Relaxed structures: amorphous Sn53Ge25Si13Zn9 oxide

A learned potential made each cell by melting and quenching, and DFT then relaxed it at 0 K.

A cell of the glass, with its volume free (Ge9O65Si4Sn18Zn3), relaxed in r2SCAN+rVV10:
99
Lattice="10.8379 0 0 0 10.8379 0 0 0 10.8379" pbc="T T T"
O 3.099 8.204 0.029
O 3.197 5.321 0.132
Sn 0.969 5.292 0.245
O 0.663 9.266 0.24
O 6.541 3.531 0.278
O 9.321 0.03 0.503
O 9.913 4.814 0.872
Sn 5.183 5.048 0.938
O 3.299 0.717 0.971
O 7.032 6.189 1.036
O 5.118 9.707 1.088
Sn 1.836 1.895 1.398
O 9.328 7.851 1.441
O 8.546 2.655 1.522
Ge 8.471 9.554 1.491
Sn 6.56 1.964 1.58
O 1.208 3.757 1.565
O 1.365 6.704 1.648
Ge 2.95 7.513 1.67
O 7.327 0.13 2.072
O 5.027 3.553 2.244
Zn 0.233 8.352 2.204
O 4.304 6.532 2.257
O 0.066 1.602 2.371
Sn 10.095 3.585 2.593
O 2.441 8.941 2.592
Sn 8.098 6.784 2.68
O 7.225 8.615 2.693
O 5.178 1.093 2.896
O 9.732 9.852 2.882
Sn 5.768 9.956 3.039
O 2.54 2.329 3.328
O 8.636 4.787 3.347
Ge 10.034 0.568 3.516
O 6.469 5.979 3.816
O 8.735 1.591 4.004
Sn 4.441 2.636 3.987
O 4.58 8.695 4.122
O 0.502 8.212 4.159
O 0.119 3.653 4.436
Sn 4.696 6.597 4.446
O 8.973 7.148 4.403
O 6.418 2.896 4.512
Sn 2.403 8.64 4.617
O 0.353 0.622 4.869
O 4.284 4.504 4.938
O 2.797 6.753 4.86
O 6.434 10.68 4.923
Sn 7.481 4.674 5.019
Sn 1.488 2.342 5.146
Si 10.179 7.769 5.261
O 3.383 1.475 5.517
Sn 7.504 1.474 5.564
O 9.677 9.17 5.954
O 1.805 9.706 6.188
O 8.128 3.255 6.272
O 2.115 3.862 6.336
Zn 0.329 4.971 6.279
O 0.017 6.764 6.301
O 5.184 6.517 6.425
Si 5.993 10.065 6.433
O 6.904 8.754 6.475
O 7.811 5.872 6.552
O 4.444 9.73 6.607
Ge 3.822 4.329 6.686
Sn 10.695 10.577 6.804
O 9.095 1.056 6.934
Sn 3.057 0.18 7.106
O 5.014 3.124 7.127
Ge 6.713 7.119 7.087
O 6.377 0.662 7.215
O 1.273 1.235 7.243
O 10.538 3.508 7.334
Ge 9.027 2.706 7.784
O 3.459 5.245 8.145
Zn 0.822 2.517 8.741
O 7.096 7.569 8.737
O 10.458 10.062 8.708
O 3.819 0.95 8.78
Sn 5.566 2.1 8.795
O 7.456 2.805 8.767
O 2.311 9.556 8.898
O 5.246 9.632 9.427
O 9.76 2.472 9.482
O 8.433 5.337 9.547
O 1.68 3.971 9.632
Si 3.272 4.462 9.553
O 0.906 6.706 9.598
O 4.287 3.26 9.889
Ge 1.538 8.274 9.876
O 5.474 5.808 9.958
Ge 7.127 6.385 10.014
Sn 3.58 10.31 10.317
Ge 10.667 10.7 10.312
O 1.033 1.174 10.424
O 6.202 0.899 10.562
Sn 8.507 3.643 10.559
Si 6.188 10.022 10.674
O 7.504 9.143 10.83

A cell of the glass, with its volume free (Ge8O65Si5Sn18Zn3), relaxed in r2SCAN+rVV10:
99
Lattice="11.0958 0 0 0 11.0958 0 0 0 11.0958" pbc="T T T"
O 9.163 1.788 0.206
O 0.193 5.826 0.272
O 1.829 8.137 0.308
O 6.697 0.84 0.369
Si 1.89 2.067 0.419
O 8.796 7.16 0.459
Sn 8.588 5.171 0.565
Sn 10.847 7.76 0.619
O 4.006 9.654 0.923
O 0.054 9.961 0.888
Sn 2.06 10.13 0.911
O 1.42 3.504 0.959
O 5.033 3.362 1.214
O 4.196 6.824 1.253
Ge 8.19 0.97 1.378
Si 0.365 4.661 1.364
O 6.466 8.331 1.54
O 2.378 1.014 1.641
Sn 5.428 5.231 1.598
O 9.915 4.167 1.656
Ge 4.78 8.459 1.904
O 8.684 10.615 2.155
O 7.388 5.252 2.324
O 7.827 2.245 2.509
O 10.561 7.948 2.533
O 0.91 5.22 2.802
O 1.777 9.634 2.947
Sn 10.471 9.936 2.86
O 0.064 0.8 3.319
O 4.819 4.98 3.503
O 4.252 8.603 3.55
O 2.909 2.911 3.714
Sn 2.004 1.168 3.791
Si 7.839 5.348 3.905
O 5.68 2.157 4.012
Si 7.285 2.364 4.029
O 9.304 6.05 4.002
Ge 10.924 5.296 4.145
Si 2.942 9.444 4.095
Ge 4.466 3.404 4.228
O 3.357 10.987 4.42
O 7.748 3.854 4.499
Zn 10.23 1.938 4.622
O 6.906 6.333 4.739
O 10.084 9.491 4.736
O 8.154 1.278 4.886
O 10.669 3.817 5.036
O 0.437 6.469 5.319
O 2.409 8.654 5.402
O 1.237 1.764 5.568
Sn 10.041 7.798 5.708
O 4.781 3.944 5.92
Sn 5.546 5.85 6.066
O 5.36 7.85 6.135
O 9.945 0.927 6.407
Zn 6.518 9.231 6.615
O 6.923 2.489 6.706
O 8.337 8.429 6.703
Ge 8.154 1.19 6.766
Zn 0.178 4.829 6.825
Sn 3.547 8.211 6.934
Ge 0.52 1.21 7.022
O 9.686 5.877 7.058
O 3.759 6.181 7.108
O 4.199 1.639 7.301
O 10.863 8.637 7.338
O 7.165 10.868 7.344
O 1.771 4.239 7.471
O 6.589 5.011 7.521
O 4.43 9.875 7.488
Ge 5.422 2.903 7.597
O 1.625 10.987 7.557
O 0.168 2.328 8.314
Ge 3.072 4.944 8.29
Sn 8.289 5.426 8.337
Sn 3.504 0.227 8.473
Sn 9.136 8.855 8.541
O 8.512 1.405 8.62
O 2.4 8.063 8.577
O 4.465 3.97 8.655
Sn 0.906 9.419 8.83
O 7.916 7.242 9.031
O 10.318 10.598 8.985
O 6.227 2.363 9.243
Sn 6.928 0.339 9.395
Sn 10.214 1.389 9.724
O 5.158 7.918 9.791
O 10.656 8.167 9.774
O 4.953 0.213 9.86
O 8.92 4.375 9.856
O 2.839 5.602 9.896
O 7.721 9.625 9.874
O 2.318 10.393 9.948
Sn 3.361 7.409 10.388
O 3.126 2.117 10.454
Sn 6.931 7.784 10.746
O 0.708 1.265 10.84
Sn 5.071 2.103 10.845
O 6.602 5.674 11.072

A cell of the glass, with its volume free (Ge9O65Si4Sn18Zn3), relaxed in r2SCAN+rVV10:
99
Lattice="10.8569 0 0 0 10.8569 0 0 0 10.8569" pbc="T T T"
Ge 3.462 1.276 0.052
Zn 0.978 10.073 0.158
O 1.883 1.928 0.373
Sn 9.697 4.655 0.357
Sn 7.236 8.992 0.379
Ge 6.658 3.674 0.749
Zn 4.902 6.338 0.886
Sn 1.277 6.485 0.865
O 7.58 10.662 1.331
O 0.693 4.465 1.36
O 8.087 4.309 1.476
O 10.023 6.441 1.467
O 4.171 0.801 1.588
Ge 1.204 2.822 1.701
O 5.423 3.344 1.952
O 7.959 8.031 1.954
O 1.299 10.253 1.998
O 10.84 1.962 2.557
O 1.973 6.864 2.666
Si 9.028 7.085 2.666
O 4.198 8.726 2.708
Sn 3.124 10.34 2.732
O 5.043 6.161 2.761
O 2.489 3.133 2.93
Si 7.826 10.848 2.909
O 7.412 1.555 3.171
Sn 5.493 1.919 3.239
O 9.318 10.43 3.33
O 8.228 6.059 3.62
O 10.212 7.733 3.706
Ge 4.525 7.406 3.812
O 6.801 9.978 3.819
Sn 0.053 0.509 3.882
O 4.503 0.382 3.987
O 0.423 4.446 4.222
O 2.045 0.222 4.293
Si 1.893 3.71 4.333
Sn 0.999 6.388 4.281
O 2.679 5.01 4.919
O 4.564 2.674 4.973
O 5.897 7.712 5.029
O 9.763 1.917 5.107
O 3.354 7.343 5.192
O 1.806 2.521 5.429
Sn 7.407 6.33 5.388
O 0.134 9.985 5.441
Sn 3.372 1.07 5.556
O 6.917 2.45 5.635
O 5.645 5.148 5.634
Ge 10.105 8.435 5.585
O 8.338 8.21 5.701
Sn 6.499 9.575 5.691
O 0.406 7.148 5.97
O 8.62 4.945 6.136
Ge 8.401 1.711 6.203
Zn 0.102 2.981 6.348
Ge 5.607 3.46 6.308
O 4.658 10.252 6.263
Sn 3.73 5.773 6.448
O 8.014 10.833 6.485
O 3.954 3.781 7.136
O 2.649 0.684 7.36
O 10.716 1.226 7.383
O 10.153 8.947 7.478
Sn 0.829 10.368 7.563
O 8.713 2.654 7.734
O 7.154 6.505 7.678
O 6.602 8.964 7.737
O 0.242 4.044 7.901
O 2.09 6.075 7.897
O 2.241 9.051 7.875
O 6.272 3.731 8.014
Sn 8.111 4.663 7.992
O 5.624 0.979 8.116
O 4.637 6.085 8.307
Sn 8.462 9.569 8.253
Sn 4.183 10.385 8.27
Ge 5.948 7.398 8.675
Si 1.31 4.839 8.782
O 4.42 8.447 8.793
Sn 4.491 4.072 9.139
O 8.237 0.486 9.203
Sn 9.925 1.659 9.182
Sn 2.618 7.609 9.207
O 2.528 4 9.445
O 0.11 10.779 9.51
Ge 6.502 1.035 9.661
O 8.491 5.174 9.771
O 8.615 8.589 9.911
O 0.472 5.628 9.973
O 3.081 10.691 9.989
O 4.638 2.26 10.098
O 5.913 10.322 10.232
O 7.226 2.384 10.525
O 6.13 7.441 10.475
O 5.623 4.793 10.648
O 1.251 8.188 10.584
O 10.238 2.798 10.681
O 3.151 6.44 10.813

A cell of the glass, with its volume free (Ge8O65Si5Sn18Zn3), relaxed in r2SCAN+rVV10:
99
Lattice="10.9822 0 0 0 10.9822 0 0 0 10.9822" pbc="T T T"
Sn 4.07 5.381 0.076
O 4.511 7.257 0.242
O 9.498 10 0.31
Si 1.914 1.766 0.507
O 0.141 4.912 0.559
Sn 6.607 2.676 0.76
Sn 9.825 0.824 0.863
Ge 10.339 8.602 0.884
O 6.864 9.074 0.927
O 5.264 4.187 1.096
O 2.566 0.485 1.194
O 1.713 6.869 1.253
O 8.131 1.568 1.63
O 1.395 2.705 1.732
O 0.722 9.312 1.747
O 2.965 4.759 1.836
O 5.137 1.752 1.944
O 6.769 6.65 1.92
O 9.152 7.849 1.954
Si 7.528 8.089 2.04
Ge 2.161 8.351 2.138
O 3.771 9.149 2.125
Sn 0.96 4.846 2.377
Sn 3.897 0.195 2.62
O 7.224 3.733 2.592
Sn 4.181 3.4 2.726
O 10.372 1.337 2.774
Sn 8.696 2.601 3.331
O 10.025 4.087 3.258
Sn 6.547 5.47 3.477
O 7.187 8.788 3.487
Sn 1.218 1.743 3.588
O 3.28 1.904 3.713
Zn 5.035 8.731 3.744
O 0.294 6.205 3.77
O 2.213 7.937 3.833
O 2.007 10.771 3.773
O 1.482 3.701 4.084
O 4.972 4.484 4.113
O 5.047 10.615 4.096
O 8.119 6.4 4.377
O 5.366 6.948 4.434
O 9.699 9.875 4.479
O 8.299 1.479 4.946
Sn 9.735 5.336 4.883
Ge 0.919 7.564 5.01
Sn 8.479 8.379 4.996
O 8.129 3.941 5.131
O 0.538 0.887 5.411
Si 1.667 10.581 5.38
Zn 4.852 0.703 5.715
O 10.136 7.294 5.651
O 5.599 2.498 5.762
Zn 1.683 4.37 5.806
O 1.033 9.178 5.841
Sn 9.521 0.19 5.971
O 1.766 6.377 6.017
Si 5.162 7.207 6.029
O 4.14 8.441 6.086
Ge 7.287 2.756 6.194
O 2.952 10.926 6.317
O 10.728 4.475 6.424
O 6.694 7.738 6.496
O 8.112 9.723 6.5
O 4.587 5.984 6.926
O 5.525 10.566 7.189
O 7.949 1.586 7.366
Sn 4.703 3.943 7.445
O 2.708 4.31 7.419
O 6.709 4.02 7.458
Ge 6.677 9.262 7.547
Sn 3.671 9.552 7.745
O 10.17 0.293 7.83
Sn 2.439 6.297 7.903
O 4.338 2.081 7.967
Si 10.353 4.722 8.035
O 8.891 5.345 8.075
O 1.455 1.637 8.172
O 2.437 8.152 8.425
O 5.285 8.475 8.6
O 0.457 5.792 8.686
O 10.445 3.296 8.759
Ge 3.029 1.472 8.906
Ge 10.806 1.585 8.876
Sn 7.533 0.778 9.121
O 7.425 9.774 9.106
Sn 7.266 5.028 9.187
O 5.107 4.801 9.35
O 3.333 10.782 9.272
O 7.381 6.858 9.816
O 2.466 5.732 9.942
O 9.237 1.354 9.97
O 6.145 1.325 10.334
O 2.886 2.477 10.413
Sn 6.053 8.136 10.4
O 7.762 3.711 10.517
O 10.764 7.634 10.474
Ge 0.825 6.221 10.596
O 0.53 1.271 10.712

A cell of the glass, with its volume free (Ge9O65Si4Sn18Zn3), relaxed in r2SCAN+rVV10:
99
Lattice="10.9128 0 0 0 10.9128 0 0 0 10.9128" pbc="T T T"
O 9.08 3.079 0.096
O 9.187 8.931 0.438
O 5.937 10.173 0.608
O 3.706 1.104 0.885
O 6.751 2.132 1.027
Zn 3.105 4.482 0.991
O 4.586 5.962 1.009
Ge 7.7 9.579 1.122
O 0.632 4.064 1.235
O 0.744 7.338 1.186
Sn 3.989 10.057 1.25
Sn 8.665 1.556 1.419
O 7.097 4.81 1.577
O 6.906 8.077 1.636
O 9.466 6.315 1.788
O 3.394 8.232 1.836
O 10.544 1.633 1.958
O 4.537 3.536 2.117
Si 0.484 2.886 2.432
Ge 6.357 3.291 2.385
O 8.172 10.728 2.47
O 2.417 5.556 2.595
Sn 0.421 5.95 2.644
Sn 7.745 6.679 2.753
Sn 3.743 1.839 2.88
O 1.915 2.485 2.947
Sn 4.015 6.716 2.903
O 8.152 2.856 3.046
O 3.657 10.735 3.177
O 5.757 1.771 3.538
O 10.658 3.974 3.478
O 5.871 6.349 3.505
O 10.481 9.361 3.56
Ge 8.99 3.934 4.203
O 6.214 4.034 4.242
O 7.856 8.339 4.207
O 8.383 5.539 4.254
O 5.053 8.689 4.342
Sn 8.941 10.354 4.389
O 0.173 6.515 4.495
O 10.037 1.106 4.656
O 2.277 8.186 4.793
O 3.889 6.154 4.94
O 3.777 2.419 4.96
Sn 0.16 8.38 5.13
Sn 3.617 9.844 5.122
Ge 5.548 2.624 5.17
Ge 5.62 5.528 5.164
O 7.359 0.24 5.324
Ge 6.486 8.287 5.311
O 2.087 0.026 5.668
O 9.127 3.385 5.848
Ge 10.345 2.103 6.033
O 1.026 2.816 5.967
O 6.42 6.724 6.142
O 9.566 9.396 6.128
Ge 2.853 7.124 6.179
O 4.778 0.119 6.321
O 5.231 4.253 6.358
Sn 2.582 1.76 6.468
Si 6.422 0.174 6.654
O 6.257 2.007 6.692
O 6.582 9.271 6.782
O 3.766 8.487 6.856
O 0.871 8.073 7.004
O 2.494 5.82 7.195
O 10.225 1.354 7.615
Zn 8.354 9.332 7.705
O 3.563 2.909 7.896
O 7.134 0.164 8.202
Sn 5.666 3.529 8.155
Si 0.064 8.525 8.346
O 1.971 0.968 8.352
Zn 4.215 9.214 8.536
O 0.7 4.062 8.562
O 9.436 8.058 8.641
Si 0.343 0.763 8.719
O 0.149 10.09 8.712
Sn 2.571 4.67 8.783
O 7.453 3.802 8.853
O 4.644 5.055 9.144
O 4.563 10.899 9.291
O 0.761 7.731 9.596
Sn 3.359 1.554 9.795
O 5.305 2.343 9.752
O 4.269 7.78 9.862
Sn 6.392 0.697 10.055
O 0.194 1.519 10.125
O 6.91 6.389 10.148
O 9.694 5.426 10.164
Sn -0.001 3.534 10.287
Ge 5.185 6.342 10.318
O 2.553 3.251 10.411
O 2.344 5.78 10.452
Sn 7.861 4.65 10.582
O 8.165 0.198 10.831
Sn 10.008 7.278 10.823
O 2.609 9.688 10.758
Sn 2.352 7.716 10.908

A cell of the glass, with its volume free (Ge8O65Si5Sn18Zn3), relaxed in r2SCAN+rVV10:
99
Lattice="10.7788 0 0 0 10.7788 0 0 0 10.7788" pbc="T T T"
O 0.77 4.141 0.029
Sn 10.534 8.562 0.046
O 7.927 2.808 0.134
O 5.815 7.238 0.196
O 1.541 9.577 0.329
Sn 10.189 5.626 0.378
O 0.996 7.005 0.475
O 8.891 7.322 0.541
O 2.662 1.643 0.574
Ge 2.318 3.436 0.659
O 4.025 10.042 0.81
O 3.744 4.51 0.854
O 8.378 5.028 1.437
Sn 7.214 6.744 1.493
O 6.458 0.092 1.598
Si 8.211 3.4 1.7
Sn 2.516 10.749 1.937
O 3.333 7.042 2.054
O 10.555 8.633 2.103
O 8.896 10.527 2.088
O 9.664 2.93 2.158
Ge 4.184 5.553 2.181
O 0.077 5.664 2.347
O 1.788 3.476 2.352
O 0.722 0.671 2.515
O 6.936 2.949 2.493
Sn 1.398 7.31 2.5
O 5.892 5.71 2.582
O 7 8.434 2.626
Si 7.428 10.061 2.568
Ge 10.394 10.204 2.978
O 1.98 9.212 3.316
Sn 0.075 3.947 3.357
O 3.433 1.079 3.501
Zn 2.907 2.894 3.797
O 3.728 4.758 3.808
Zn 6.447 3.507 4.149
O 4.869 9.845 4.107
O 7.367 10.24 4.212
O 1.288 6.913 4.448
Si 4.514 0.542 4.639
O 9.563 4.754 4.645
O 10.062 9.487 4.604
O 9.663 1.359 4.654
Sn 6.155 8.423 4.673
O 1.24 3.125 4.807
O 5.521 1.821 4.851
O 4.758 6.988 4.923
Si 4.36 5.439 5.199
O 7.717 7.32 5.16
Sn 1.133 8.702 5.226
O 5.506 4.389 5.646
Sn 8.562 0.078 5.704
O 7.715 3.052 5.716
O 1.222 10.7 5.804
Sn 0.321 1.792 5.97
O 3.952 0.535 6.183
Ge 8.968 4.202 6.165
O 3.29 5.701 6.422
O 5.575 8.751 6.617
O 2.683 8.94 6.557
O 6.88 0.566 6.827
Sn 6.119 2.456 6.814
O 0.002 7.585 6.808
Sn 8.647 7.384 6.908
Ge 2.507 0.104 7.038
O 8.334 9.34 7.027
O 10.242 3.324 7.06
O 9.756 0.725 7.24
Sn 3.995 7.558 7.243
O 8.47 5.46 7.257
O 1.701 1.79 7.428
O 4.479 2.751 7.861
Zn 3.467 4.487 8.058
O 1.316 5.091 8.102
Sn 6.541 9.725 8.122
Ge 0.823 6.773 8.221
O 4.875 6 8.317
O 7.391 2.89 8.401
O 7.275 7.714 8.555
O 2.344 7.571 8.731
O 2.884 10.726 8.791
Sn 0.495 3.376 8.888
O 4.742 8.532 8.949
Ge 9.671 0.412 8.968
O 5.513 0.287 9.239
O 10.385 9.624 9.192
O 10.252 6.932 9.312
Ge 6.13 6.61 9.381
Sn 3.865 1.654 9.54
O 2.6 3.288 9.494
O 8.018 0.047 9.586
Si 7.89 3.862 9.553
O 9.442 4.38 9.583
O 10.494 1.735 9.716
O 6.962 5.13 9.889
Sn 3.186 9.083 10.076
Sn 6.665 1.111 10.725
O 5.238 2.421 10.725
